Relaxed structures from a DFT study of Mg on Si's site in SiO2 (P3221)

They can include metastable forms and reference structures, such as a clean host or a free molecule. Learned potentials proposed many of the starting structures, and made any amorphous part.

A periodic cell (MgO96Si47, charge -2), relaxed in HSE06:
144
Lattice="-12.2981 4.2602 0 -2.4596 -12.7805 0 7.3788 4.2602 10.8321" pbc="T T T"
Si -6.07 -10.462 0.04
Si -13.402 -6.262 0
Si -3.649 -6.268 0
O -4.54 -10.408 0.611
O -11.961 -5.947 0.636
O -7.11 -5.943 0.61
O -4.653 -1.813 0.64
O -12.006 2.487 0.638
O -2.201 -6.006 0.661
O -9.593 -1.736 0.68
O -7.052 2.391 0.666
O -12.043 -2.504 1.131
O -7.127 -2.495 1.145
O -2.173 -2.498 1.142
O -9.537 1.717 1.104
O -2.078 -11.048 1.174
O -4.659 -6.732 1.16
O -4.54 1.656 1.228
O -9.492 -6.58 1.297
Si -3.56 -10.846 1.78
Si -6.136 -6.478 1.76
Si -1.183 -6.501 1.806
Si -10.983 -6.429 1.829
Si -3.625 -2.262 1.794
Si -8.568 -2.246 1.816
Si -10.968 1.997 1.778
Si -6.002 1.953 1.807
O -11.522 -7.828 2.413
O -1.696 -7.875 2.465
O -6.629 -7.825 2.485
O -9.098 -3.597 2.503
O -4.111 -3.638 2.465
O 0.793 -3.614 2.469
O -6.523 0.588 2.498
O -1.598 0.561 2.46
O -3.517 -9.716 2.932
O -1.084 -5.364 2.941
O -6.036 -5.347 2.925
O -3.548 -1.127 2.934
O 1.437 -1.124 2.915
O -5.976 3.11 2.943
O -11.014 -5.336 3.021
O -8.446 -1.122 2.967
Si -2.63 -8.555 3.593
Si -7.535 -8.519 3.608
Si -5.061 -4.272 3.604
Si -0.145 -4.245 3.625
Si -7.494 -0.007 3.63
Si -2.593 -0.009 3.591
Si -9.948 4.283 3.577
Si -10.028 -4.235 3.658
O -3.637 -7.468 4.216
O -3.522 1.147 4.222
O -8.491 -7.431 4.317
O -10.946 -3.116 4.338
O -5.948 -3.119 4.293
O -1.079 -3.111 4.278
O 1.399 1.115 4.278
O -8.416 1.152 4.252
O -1.692 -9.175 4.746
O -4.134 -4.948 4.731
O -8.945 3.674 4.678
O -9.066 -4.908 4.767
O 0.782 -4.897 4.757
O -6.593 -0.644 4.809
O -1.698 -0.623 4.769
O -4.122 3.63 4.755
Si -8.558 -6.277 5.438
Si -3.623 -6.336 5.37
Si -1.117 -1.973 5.434
Si -3.604 2.249 5.395
Si 1.294 2.247 5.425
Si -8.482 2.304 5.384
Si 1.254 -6.245 5.497
Si -6.054 -2.013 5.463
O -2.143 -6.18 5.932
O 0.351 -1.653 5.985
O -7.018 2.524 6.028
O -7.103 -6.023 6.082
O -9.559 -1.761 6.087
O -4.621 -1.749 6.139
O -2.157 2.476 6.058
O 2.739 2.513 6.082
O -4.636 -6.783 6.547
O 2.816 -2.372 6.542
O 0.258 -6.768 6.632
O -7.098 -2.532 6.576
O -2.137 -2.435 6.591
O -4.604 1.746 6.559
O 0.284 1.739 6.575
O -7.105 6.042 6.608
Si -1.25 -6.611 7.243
Si -6.065 -6.506 7.22
Si -8.549 -2.262 7.231
Si 1.303 -2.316 7.154
Si -6.052 2.011 7.21
Si -1.171 1.956 7.229
Si -3.567 -2.226 7.284
Si 3.736 2.026 7.252
O 0.81 -3.716 7.587
O -1.747 -8.116 7.694
O 3.233 -7.896 7.888
O -4.086 -3.627 7.876
O -6.59 0.648 7.873
O -1.691 0.574 7.861
O 3.215 0.644 7.881
O -4.121 4.904 7.89
O 1.373 -1.181 8.339
O -5.957 -5.379 8.364
O 3.872 -5.403 8.378
O -3.56 -1.102 8.443
O -1.135 3.031 8.428
O -5.975 3.136 8.366
O 3.818 3.143 8.408
O -1.427 -5.661 8.452
Si -4.99 -4.272 9.033
Mg -0.31 -4.25 9.023
Si -7.515 -0.001 9.03
Si 2.272 -0.048 8.999
Si -0.146 4.193 8.966
Si -5.074 4.288 9.032
Si 2.276 -8.476 9.056
Si -2.625 0.049 9.078
O -1.39 -2.819 9.608
O -3.585 1.251 9.597
O -1.071 5.325 9.645
O -6.025 5.43 9.647
O 1.355 -7.344 9.69
O -5.925 -3.137 9.695
O 3.856 -3.137 9.695
O 1.335 1.078 9.678
O 0.801 3.594 10.134
O -4.093 -4.937 10.186
O -6.575 -0.64 10.175
O 3.238 -0.637 10.155
O -4.177 3.695 10.234
O 5.69 3.657 10.196
O -1.759 -0.377 10.364
O 0.806 -4.803 10.453
Si -1.231 -1.87 10.819
Si 1.274 2.218 10.812
Si -3.65 2.291 10.826
Si 6.212 2.276 10.824
Si -1.1 6.454 10.795

A periodic cell (MgO96Si47, charge +1, net moment 1 μB), relaxed in HSE06:
144
Lattice="-12.2981 4.2602 0 -2.4596 -12.7805 0 7.3788 4.2602 10.8321" pbc="T T T"
Si -5.903 -10.579 0.044
Si -8.849 -6.37 0.048
Si -8.482 2.216 0.039
O -4.377 -10.402 0.587
O -10.414 -6.458 0.613
O -9.588 -1.844 0.615
O -11.943 2.409 0.609
O -6.996 2.445 0.607
O -4.628 -1.731 0.681
O -5.143 -6.66 0.792
O -2.526 -6.193 0.858
O -7.101 -2.563 1.088
O -2.149 -2.53 1.095
O -12.183 -2.292 1.064
O -1.718 -11.228 1.239
O -7.767 -6.206 1.207
O -9.478 1.787 1.23
O -4.48 1.806 1.228
O -12.917 -6.028 1.267
Si -3.308 -10.767 1.743
Si -1.288 -6.424 1.844
Si -8.535 -2.289 1.762
Si -3.563 -2.208 1.794
Si -10.971 1.971 1.816
Si -5.979 2.009 1.795
Si -11.407 -6.514 1.908
Si -6.31 -6.504 1.871
O -9.095 -3.647 2.42
O -11.536 -7.965 2.529
O -4.108 -3.526 2.531
O -11.474 0.597 2.477
O -6.533 0.657 2.472
O -1.378 0.665 2.454
O -6.438 -7.912 2.636
O -1.423 -7.783 2.68
O -3.277 -9.574 2.798
O -10.988 -5.383 2.944
O -5.998 -5.317 2.908
O -1.216 -5.212 2.901
O -8.419 -1.135 2.874
O -3.361 -1.027 2.874
O -5.985 3.183 2.9
O 1.299 -1.161 2.969
Si -10.024 -4.247 3.589
Si -5.063 -4.221 3.62
Si -0.184 -4.212 3.615
Si -7.519 0.006 3.571
Si -2.425 0.088 3.55
Si -7.521 -8.525 3.659
Si -2.483 -8.475 3.657
Si -10.071 4.199 3.669
O -8.471 -7.353 4.222
O -3.505 -7.379 4.239
O -10.955 -3.108 4.221
O -8.52 1.091 4.22
O -3.376 1.243 4.154
O -6.02 -3.132 4.322
O -1.05 -3.03 4.285
O 1.33 1.131 4.271
O -9.098 -4.877 4.736
O -6.599 -0.618 4.741
O -4.133 -4.888 4.759
O 0.682 -4.911 4.777
O -1.59 -0.53 4.789
O -9.164 3.57 4.823
O -1.716 -9.17 4.884
O -4.25 3.606 4.879
Si -3.601 -6.262 5.4
Si 1.262 -6.273 5.404
Si -8.539 -6.237 5.383
Si -6.118 -1.979 5.441
Si -1.097 -1.913 5.439
Si -8.586 2.186 5.407
Si -3.62 2.23 5.406
Si 1.265 2.212 5.473
O -7.092 2.482 5.924
O -7.078 -5.961 6.01
O -9.578 -1.754 6.027
O -2.173 -6.007 6.103
O -4.654 -1.744 6.105
O 0.336 -1.715 6.126
O 2.733 2.451 6.07
O -2.203 2.564 6.101
O -4.628 -6.778 6.532
O -4.649 1.596 6.485
O 0.282 -6.806 6.569
O 2.744 -2.577 6.601
O -7.116 -2.413 6.623
O -2.138 -2.356 6.61
O 0.239 1.689 6.607
O -7.06 6.043 6.554
Si -6.089 -6.533 7.145
Si -6.121 1.928 7.086
Si -1.153 -6.539 7.241
Si -3.616 -2.273 7.192
Si -8.595 -2.189 7.236
Si -1.201 2.031 7.235
Si 3.785 1.998 7.204
Si 1.323 -2.244 7.295
O -6.76 0.601 7.704
O -4.192 4.877 7.741
O -4.056 -3.71 7.797
O 3.306 0.607 7.84
O -1.701 -7.913 7.878
O 3.234 -7.862 7.852
O -1.874 0.69 7.855
O 0.692 -3.549 7.99
O -6.011 3.051 8.239
O -5.964 -5.454 8.358
O -1.03 -5.452 8.426
O 3.694 -5.329 8.383
O 1.433 -1.101 8.423
O -1.069 3.089 8.433
O 3.848 3.119 8.355
O -3.629 -1.242 8.5
Si -5.037 4.141 8.891
Si 2.371 -8.57 9.01
Si -4.946 -4.39 8.958
Si 4.628 -4.136 8.984
Si -2.57 -0.089 9.039
Si 2.359 0.069 9.021
Si -0.117 -4.332 9.139
Si -0.148 4.254 9.057
O -5.714 -2.992 9.45
O 3.653 -2.938 9.495
O 1.416 1.24 9.6
O -5.912 5.189 9.73
O -1.111 5.378 9.695
O 1.46 -7.499 9.784
O -3.97 3.387 9.838
O -1.148 -3.367 9.942
O -1.465 -0.774 9.969
O -3.63 0.727 9.978
O 5.841 3.498 10.047
Mg -5.1 -1.136 10.121
O 0.933 -4.965 10.185
O -4.104 -4.924 10.2
O 3.278 -0.467 10.229
O -6.72 -0.293 10.153
O 0.778 3.679 10.242
Si 3.535 -1.966 10.771
Si 6.285 2.142 10.785
Si -3.658 2.166 10.812
Si 1.32 2.28 10.827

A periodic cell (MgO96Si47), relaxed in HSE06:
144
Lattice="-12.2981 4.2602 0 -2.4596 -12.7805 0 7.3788 4.2602 10.8321" pbc="T T T"
Si -5.898 -10.552 0.048
Si -8.853 -6.348 0.048
Si -8.507 2.242 0.011
O -4.375 -10.385 0.602
O -11.96 2.389 0.632
O -7.004 2.433 0.588
O -10.386 -6.481 0.652
O -9.575 -1.752 0.656
O -4.634 -1.736 0.684
O -5.11 -6.637 0.823
O -2.495 -6.158 0.841
O -12.146 -2.28 1.042
O -7.107 -2.552 1.098
O -2.158 -2.552 1.082
O -7.742 -6.178 1.186
O -9.476 1.808 1.236
O -4.482 1.82 1.221
O -12.931 -6.062 1.265
O -1.731 -11.249 1.399
Si -3.324 -10.757 1.777
Si -1.252 -6.43 1.815
Si -8.535 -2.259 1.782
Si -3.565 -2.226 1.789
Si -10.965 1.98 1.826
Si -5.991 2.013 1.774
Si -11.412 -6.505 1.908
Si -6.305 -6.492 1.873
O -9.116 -3.622 2.413
O -4.112 -3.551 2.514
O -11.454 0.61 2.515
O -6.517 0.656 2.463
O -1.418 0.678 2.471
O -11.525 -7.946 2.562
O -6.451 -7.907 2.622
O -1.411 -7.805 2.626
O -3.322 -9.548 2.822
O -11.005 -5.362 2.945
O -6.007 -5.32 2.931
O -1.181 -5.236 2.899
O -8.38 -1.142 2.93
O -3.362 -1.055 2.879
O -5.996 3.184 2.886
O 1.299 -1.147 2.977
Si -7.525 -8.532 3.649
Si -2.468 -8.458 3.633
Si -10.028 -4.24 3.586
Si -5.062 -4.22 3.627
Si -0.177 -4.218 3.63
Si -7.468 0.01 3.595
Si -2.44 0.067 3.565
Si -10.068 4.208 3.68
O -8.475 -7.37 4.231
O -3.453 -7.326 4.201
O -3.406 1.2 4.185
O -10.938 -3.103 4.253
O -6.005 -3.111 4.31
O -1.065 -3.052 4.302
O -8.456 1.1 4.256
O 1.34 1.133 4.305
O -9.082 -4.885 4.71
O -6.517 -0.597 4.747
O -4.129 -4.874 4.767
O 0.677 -4.915 4.803
O -1.578 -0.547 4.781
O -9.161 3.569 4.83
O -1.698 -9.152 4.861
O -4.237 3.587 4.851
Si -3.591 -6.251 5.397
Si 1.256 -6.274 5.438
Si -8.526 -6.236 5.378
Si -8.56 2.204 5.43
Si -3.623 2.22 5.415
Si -6.085 -1.977 5.453
Si -1.102 -1.926 5.454
Si 1.278 2.24 5.477
O -7.064 -5.966 5.991
O -7.082 2.545 5.973
O -2.174 -5.993 6.121
O -4.638 -1.792 6.146
O -9.606 -1.728 6.091
O 0.353 -1.731 6.108
O -2.199 2.547 6.1
O 2.742 2.493 6.083
O -4.633 -6.844 6.467
O -4.652 1.619 6.509
O 0.26 -6.828 6.58
O 2.761 -2.573 6.61
O -7.142 -2.401 6.576
O -2.12 -2.334 6.641
O 0.256 1.726 6.616
O -7.058 6.065 6.552
Si -6.066 -6.542 7.129
Si -6.115 1.955 7.124
Si -3.605 -2.341 7.248
Si -1.201 2.004 7.238
Si 3.793 2.025 7.212
Si -1.169 -6.54 7.261
Si -8.58 -2.183 7.261
Si 1.331 -2.246 7.288
O -6.786 0.624 7.696
O -4.208 4.857 7.691
O -3.938 -3.809 7.786
O -1.831 0.625 7.807
O 3.299 0.632 7.838
O -1.739 -7.911 7.884
O 3.244 -7.862 7.861
O 0.703 -3.55 7.987
O -5.907 -5.502 8.33
O -5.982 3.041 8.309
O -1.005 -5.462 8.449
O 3.732 -5.335 8.422
O 1.438 -1.094 8.409
O -1.087 3.056 8.448
O 3.864 3.131 8.377
O -3.637 -1.252 8.525
Si -5.03 4.193 8.897
Si 2.379 -8.544 9.029
Si -5.002 -4.308 8.952
Si 4.643 -4.113 9.003
Si -2.591 -0.075 9.02
Si 2.358 0.075 9.015
Si -0.112 -4.318 9.144
Si -0.177 4.24 9.065
O -5.845 -3.085 9.409
O 3.64 -2.93 9.504
O 1.405 1.229 9.61
O -5.937 5.273 9.664
O -1.141 5.341 9.72
O 1.458 -7.455 9.769
O -1.131 -3.335 9.933
O -3.548 0.91 9.863
O -3.968 3.541 9.919
Mg -5.325 -1.435 10.031
O -1.5 -0.741 9.992
O 5.811 3.546 10.111
O -4.097 -4.927 10.162
O 0.943 -4.929 10.202
O 3.284 -0.458 10.219
O -6.682 -0.203 10.175
O 0.782 3.671 10.23
Si 3.553 -1.95 10.776
Si -3.622 2.25 10.794
Si 6.277 2.167 10.785
Si 1.313 2.278 10.831

A periodic cell (MgO96Si47, charge -1, net moment 1 μB), relaxed in HSE06:
144
Lattice="-12.2981 4.2602 0 -2.4596 -12.7805 0 7.3788 4.2602 10.8321" pbc="T T T"
Si -8.477 -6.294 0.041
O -4.62 -10.346 0.641
O -6.977 -6.03 0.58
O -2.193 -5.983 0.568
O -4.655 -1.785 0.639
O -12.036 2.474 0.644
O -7.104 2.491 0.617
O -11.611 -5.798 0.667
O -9.57 -1.781 0.658
O -12.032 -2.503 1.138
O -7.106 -2.508 1.139
O -2.199 -2.512 1.142
O -9.56 1.745 1.133
O -4.572 -6.767 1.17
O -4.638 1.785 1.154
O -2.139 -11.119 1.292
O -9.317 -6.811 1.312
Si -1.204 -6.51 1.727
Si -3.67 -10.836 1.835
Si -10.838 -6.486 1.824
Si -6.037 -6.527 1.789
Si -8.552 -2.263 1.807
Si -3.652 -2.288 1.796
Si -11.004 2.008 1.789
Si -6.1 2.026 1.784
O -11.479 -7.881 2.384
O -6.564 -7.906 2.436
O -1.707 -7.872 2.422
O -6.601 0.646 2.441
O -4.157 -3.658 2.47
O -9.038 -3.639 2.477
O 0.787 -3.622 2.466
O -1.77 0.593 2.483
O -1.121 -5.377 2.885
O -8.462 -1.125 2.948
O 1.375 -1.103 2.911
O -6.02 3.154 2.934
O -3.498 -9.7 2.956
O -6.013 -5.414 2.96
O -3.605 -1.177 2.966
O -10.754 -5.53 3.147
Si -9.972 4.305 3.524
Si -7.522 -8.509 3.587
Si -2.593 -8.518 3.588
Si -5.088 -4.282 3.633
Si -0.174 -4.279 3.58
Si -7.524 0.009 3.599
Si -2.687 -0.048 3.643
Si -9.907 -4.287 3.675
O -3.558 -7.412 4.241
O 1.38 1.171 4.19
O -8.424 -7.361 4.256
O -10.881 -3.164 4.293
O -6.013 -3.149 4.303
O -1.101 -3.148 4.255
O -8.452 1.147 4.256
O -3.613 1.091 4.292
O -1.657 -9.129 4.75
O 0.74 -4.936 4.733
O -6.57 -0.63 4.728
O -4.135 3.609 4.734
O -9.078 3.667 4.706
O -4.158 -4.928 4.782
O -8.915 -4.82 4.835
O -1.743 -0.672 4.787
Si -8.489 -6.254 5.427
Si -3.624 -6.307 5.415
Si 1.302 -6.279 5.418
Si -6.09 -1.995 5.435
Si -1.198 -2.046 5.428
Si -3.669 2.236 5.429
Si -8.555 2.307 5.374
Si 1.295 2.252 5.381
O -2.167 -6.05 6.049
O -7.108 2.621 6.005
O -7.036 -6.076 6.083
O -4.635 -1.762 6.083
O 0.246 -1.764 6.075
O -9.566 -1.718 6.079
O -2.218 2.447 6.089
O 2.731 2.469 6.068
O 2.725 -2.445 6.523
O 0.257 1.743 6.508
O -7.082 6.033 6.547
O -4.602 -6.858 6.569
O 0.291 -6.78 6.571
O -2.2 -2.572 6.573
O -7.118 -2.424 6.591
O -4.699 1.776 6.574
Si -6.048 -6.612 7.236
Si -1.157 -6.524 7.216
Si -3.648 -2.313 7.241
Si 1.292 -2.225 7.216
Si -6.168 2.035 7.182
Si -1.172 1.965 7.22
Si 3.767 2 7.207
Si -8.561 -2.182 7.264
O -6.8 0.673 7.718
O -4.194 -3.692 7.848
O -4.153 4.783 7.832
O -1.676 -7.896 7.877
O 3.229 -7.846 7.879
O 0.791 -3.605 7.873
O -1.653 0.586 7.894
O 3.272 0.63 7.892
O 3.841 3.137 8.344
O -5.963 -5.546 8.418
O -1.065 -5.39 8.357
O 3.739 -5.323 8.412
O -3.516 -1.191 8.393
O 1.366 -1.088 8.356
O -6.071 3.106 8.386
O -1.066 3.103 8.362
Si 2.311 -8.515 9.013
Si -5.16 -4.278 9.033
Si -0.132 -4.258 9.022
Si 4.637 -4.099 9.013
Si 2.286 0.045 9.031
Si -5.092 4.215 9.014
Si -0.167 4.264 9.021
Si -2.584 -0.061 9.057
O 3.627 -2.894 9.482
O -6.156 -3.188 9.567
O 1.329 1.21 9.604
O -1.114 5.401 9.647
O 1.344 -7.417 9.684
O -1.075 -3.155 9.706
O -3.514 1.099 9.669
O -6.003 5.377 9.659
O -4.162 -4.873 10.177
O 0.817 -4.9 10.16
O -1.628 -0.667 10.204
O -6.77 -0.182 10.238
O -4.15 3.591 10.16
O 5.681 3.612 10.172
O 0.752 3.669 10.209
O 3.146 -0.51 10.277
Mg -5.892 -1.728 10.724
Si 1.296 -6.281 10.82
Si 3.711 -1.943 10.78
Si -3.632 2.215 10.819
Si 6.199 2.234 10.817
Si 1.268 2.272 10.816
Si -1.188 6.532 10.803

A periodic cell (MgO96Si47, charge -2), relaxed in HSE06:
144
Lattice="-12.2981 4.2602 0 -2.4596 -12.7805 0 7.3788 4.2602 10.8321" pbc="T T T"
Si -6.009 -10.51 0.027
Mg -13.377 -6.113 0.003
Si -8.472 -6.295 0.06
O -6.971 -6.021 0.598
O -2.18 -5.984 0.581
O -11.595 -5.852 0.572
O -12.009 2.466 0.647
O -7.085 2.529 0.617
O -4.577 -10.299 0.686
O -9.576 -1.789 0.662
O -4.643 -1.775 0.659
O -7.1 -2.497 1.136
O -9.53 1.775 1.139
O -4.62 1.802 1.146
O -4.565 -6.765 1.166
O -12.029 -2.531 1.151
O -2.181 -2.485 1.153
O -9.31 -6.8 1.334
O -2.1 -11.074 1.441
Si -1.204 -6.54 1.742
Si -10.862 -6.478 1.782
Si -6.022 -6.526 1.797
Si -8.545 -2.258 1.806
Si -3.63 -2.269 1.815
Si -10.979 2.015 1.794
Si -6.077 2.042 1.774
Si -3.559 -10.804 1.872
O -11.481 -7.863 2.394
O -1.739 -7.882 2.435
O -6.595 0.658 2.419
O -6.562 -7.893 2.453
O -4.126 -3.655 2.468
O -9.019 -3.633 2.48
O -11.471 0.624 2.45
O -1.806 0.638 2.484
O -1.091 -5.388 2.886
O -8.445 -1.117 2.943
O 1.39 -1.119 2.937
O -6.001 3.15 2.944
O -3.66 -9.646 3.04
O -5.981 -5.411 2.967
O -3.593 -1.175 2.996
O -10.791 -5.488 3.092
Si -9.972 4.316 3.529
Si -7.508 -8.513 3.602
Si -2.649 -8.536 3.592
Si -5.061 -4.271 3.631
Si -0.145 -4.28 3.563
Si -7.498 0.017 3.588
Si -2.67 -0.018 3.642
Si -9.915 -4.285 3.656
O -1.062 -3.127 4.214
O -8.422 -7.377 4.279
O -3.527 -7.358 4.257
O -10.861 -3.148 4.293
O -5.999 -3.133 4.271
O -8.43 1.141 4.26
O -3.625 1.07 4.344
O 1.394 1.137 4.27
O -1.681 -9.138 4.746
O 0.757 -4.924 4.734
O -6.532 -0.619 4.709
O -9.042 3.665 4.687
O -4.147 -4.893 4.804
O -8.93 -4.84 4.811
O -1.709 -0.652 4.777
O -4.123 3.611 4.75
Si -8.491 -6.256 5.434
Si -3.612 -6.275 5.436
Si 1.314 -6.268 5.422
Si -6.069 -1.991 5.418
Si -1.165 -2.03 5.395
Si -3.652 2.24 5.449
Si -8.533 2.311 5.368
Si 1.293 2.267 5.4
O -7.087 2.614 6.006
O -7.042 -6.068 6.095
O -2.166 -6.008 6.092
O -4.622 -1.787 6.085
O 0.276 -1.763 6.059
O -9.566 -1.7 6.102
O -2.202 2.457 6.112
O 2.731 2.52 6.085
O -2.164 -2.577 6.526
O -7.125 -2.428 6.54
O 2.747 -2.436 6.522
O -4.603 -6.852 6.566
O 0.29 -6.777 6.56
O -4.675 1.804 6.611
O 0.276 1.771 6.556
O -7.087 6.053 6.56
Si -6.042 -6.596 7.246
Si -1.144 -6.509 7.232
Si -3.606 -2.345 7.219
Si 1.311 -2.219 7.21
Si -6.155 2.039 7.196
Si -1.162 1.98 7.249
Si 3.764 2.036 7.22
Si -8.537 -2.181 7.266
O -6.771 0.672 7.728
O -4.08 -3.759 7.798
O -1.666 -7.886 7.883
O 3.241 -7.848 7.864
O 0.807 -3.592 7.881
O -1.635 0.6 7.922
O 3.274 0.659 7.894
O -4.148 4.799 7.851
O 1.383 -1.077 8.347
O -5.931 -5.53 8.416
O -1.019 -5.396 8.387
O 3.785 -5.332 8.418
O -3.458 -1.217 8.36
O -6.081 3.125 8.389
O -1.067 3.124 8.388
O 3.846 3.165 8.365
Si 2.337 -8.492 9.025
Si -0.094 -4.253 9.046
Si -5.119 -4.232 8.987
Si 2.303 0.049 9.032
Si -7.6 0.134 9.04
Si -5.089 4.217 9.026
Si -0.154 4.281 9.034
Si -2.575 -0.079 9.063
O -6.079 -3.097 9.406
O 3.669 -2.922 9.494
O 1.352 1.209 9.623
O 1.396 -7.382 9.705
O -1.05 -3.157 9.726
O -3.512 1.077 9.673
O -5.994 5.375 9.684
O -1.088 5.425 9.661
O 0.865 -4.876 10.178
O -4.153 -4.842 10.169
O -1.61 -0.668 10.212
O -4.154 3.564 10.162
O 5.714 3.615 10.161
O 0.773 3.676 10.21
O 3.172 -0.526 10.261
O -6.698 -0.202 10.251
Si 3.733 -1.959 10.78
Si -3.639 2.188 10.825
Si 6.223 2.25 10.827
Si 1.287 2.281 10.825
Si -1.172 6.575 10.802
